Relaxed structures: P63/mmc TaS2(0001) on P63/mmc Ru(10-10)

8 cells of TaS2(0001) on 7 of Ru(10-10), with [14-50] along [1-21-6]; the film is strained by +4.9% and +0.5% in the plane and −1.3% along its normal. The learned potential PET-MAD placed the film on the substrate, for up to three pairs of terminations. DFT then relaxed up to 6 Å on each side of the interface, with the rest of the substrate held and the rest of the film rigid, and the same atoms of each slab alone.

The interface (70 Ru, 32 S and 16 Ta atoms), relaxed in r2SCAN+rVV10:
118
Lattice="2.6992 8.5338 0 -8.0975 4.2669 0 0 0 34.56" pbc="T T F"
Ru -5.397 3.196 6.891
Ru -2.698 3.196 6.891
Ru 0.001 3.196 6.891
Ru -5.397 7.463 6.891
Ru -2.698 7.463 6.891
Ru 0.001 7.463 6.891
Ru -5.397 11.73 6.891
Ru -1.348 1.063 7.552
Ru -6.746 5.33 7.552
Ru -4.047 5.33 7.552
Ru -1.348 5.33 7.552
Ru 1.352 5.33 7.552
Ru -4.047 9.597 7.552
Ru -1.348 9.597 7.552
Ru -4.05 3.199 9.076
Ru -1.35 3.199 9.076
Ru -6.749 7.466 9.076
Ru -4.05 7.466 9.076
Ru -1.35 7.466 9.076
Ru 1.349 7.466 9.076
Ru -4.05 11.732 9.076
Ru 0 1.065 9.845
Ru -5.399 5.332 9.845
Ru -2.699 5.332 9.845
Ru 0 5.332 9.845
Ru -5.399 9.598 9.845
Ru -2.699 9.598 9.845
Ru 0 9.598 9.845
Ru -5.399 3.2 11.43
Ru -2.7 3.2 11.43
Ru -0.001 3.2 11.43
Ru -5.399 7.466 11.43
Ru -2.7 7.466 11.43
Ru -0.001 7.466 11.43
Ru -5.399 11.733 11.43
Ru -1.352 1.066 12.188
Ru -6.748 5.334 12.185
Ru -4.042 5.337 12.192
Ru -1.346 5.34 12.205
Ru 1.349 5.33 12.197
Ru -4.049 9.592 12.188
Ru -1.346 9.591 12.193
Ru -4.033 3.2 13.771
Ru -1.345 3.207 13.788
Ru -6.762 7.461 13.776
Ru -4.055 7.457 13.783
Ru -1.331 7.467 13.795
Ru 1.359 7.465 13.771
Ru -4.045 11.729 13.755
Ru -0.002 1.062 14.524
Ru -5.384 5.349 14.499
Ru -2.688 5.354 14.544
Ru -5.391 9.592 14.511
Ru -2.697 9.577 14.504
Ru -0.002 9.578 14.538
Ru 0.017 5.343 14.553
Ru -5.364 3.204 15.99
Ru -2.687 3.209 16.028
Ru 0 3.207 16.027
Ru -5.397 11.724 15.994
Ru 0.023 7.438 16.098
Ru -5.413 7.477 16.072
Ru -2.696 7.454 16.126
Ru -6.765 5.238 16.728
Ru -4.013 9.652 16.746
Ru -1.317 1.057 16.821
Ru -4.101 5.34 16.782
Ru -1.324 9.627 16.779
Ru -1.344 5.296 16.892
Ru 1.402 5.33 16.878
S 0.634 6.888 18.553
S -2.652 7.338 18.56
S -6.083 7.955 18.612
S 0.115 1.119 18.738
S -1.318 4.115 18.823
S -4.595 4.647 18.849
S -0.539 10.153 18.817
S -3.96 10.643 18.767
Ta -1.08 6.134 20.164
Ta -4.445 6.697 20.174
Ta 0.997 8.8 20.199
Ta -2.408 9.317 20.172
Ta -5.819 9.895 20.162
Ta 0.306 2.987 20.3
Ta -6.496 4.06 20.262
Ta -3.078 3.49 20.399
S 0.742 6.85 21.666
S -2.63 7.384 21.655
S -5.943 7.978 21.709
S -3.982 10.575 21.704
S 0.056 1.004 21.772
S -1.244 4.234 21.82
S -4.683 4.779 21.793
S -0.598 9.978 21.763
S -1.434 2.233 24.688
S -4.808 2.767 24.688
S 0.591 4.9 24.688
S -2.783 5.433 24.688
S -6.157 5.967 24.688
S -0.759 8.1 24.688
S -4.133 8.634 24.688
S -5.482 11.834 24.688
Ta 0.38 2.941 26.204
Ta -2.994 3.474 26.204
Ta -6.368 4.008 26.204
Ta -0.97 6.141 26.204
Ta -4.344 6.675 26.204
Ta 1.055 8.808 26.204
Ta -2.319 9.341 26.204
Ta -5.693 9.875 26.204
S -1.438 2.229 27.734
S -4.812 2.763 27.734
S 0.586 4.896 27.734
S -2.788 5.429 27.734
S -6.162 5.963 27.734
S -0.763 8.096 27.734
S -4.137 8.63 27.734
S -5.487 11.83 27.734

The strained slab of P63/mmc TaS2(0001) alone (32 S and 16 Ta atoms), relaxed in r2SCAN+rVV10:
48
Lattice="2.6992 8.5338 0 -8.0975 4.2669 0 0 0 22.4" pbc="T T F"
S 0.141 0.927 6.67
S -1.209 4.126 6.669
S -4.584 4.66 6.67
S 0.815 6.793 6.67
S -2.558 7.327 6.67
S -5.932 7.86 6.67
S -0.534 9.994 6.671
S -3.908 10.526 6.67
Ta 0.342 2.884 8.2
Ta -3.032 3.417 8.2
Ta -6.408 3.948 8.2
Ta -1.008 6.08 8.2
Ta -4.38 6.615 8.2
Ta 1.018 8.747 8.2
Ta -2.358 9.282 8.2
Ta -5.732 9.816 8.2
S 0.137 0.928 9.719
S -1.213 4.126 9.72
S -4.587 4.66 9.719
S 0.811 6.793 9.72
S -2.562 7.327 9.72
S -5.935 7.86 9.719
S -0.537 9.994 9.718
S -3.911 10.527 9.719
S -1.334 2.211 12.673
S -4.708 2.744 12.673
S 0.691 4.877 12.673
S -2.683 5.411 12.673
S -6.057 5.944 12.673
S -0.659 8.078 12.673
S -4.033 8.611 12.673
S -5.383 11.811 12.673
Ta 0.48 2.918 14.188
Ta -2.894 3.452 14.188
Ta -6.268 3.985 14.188
Ta -0.87 6.118 14.188
Ta -4.244 6.652 14.188
Ta 1.154 8.785 14.188
Ta -2.22 9.319 14.188
Ta -5.594 9.852 14.188
S -1.338 2.207 15.719
S -4.712 2.74 15.719
S 0.686 4.873 15.719
S -2.688 5.407 15.719
S -6.062 5.94 15.719
S -0.663 8.074 15.719
S -4.037 8.607 15.719
S -5.387 11.807 15.719
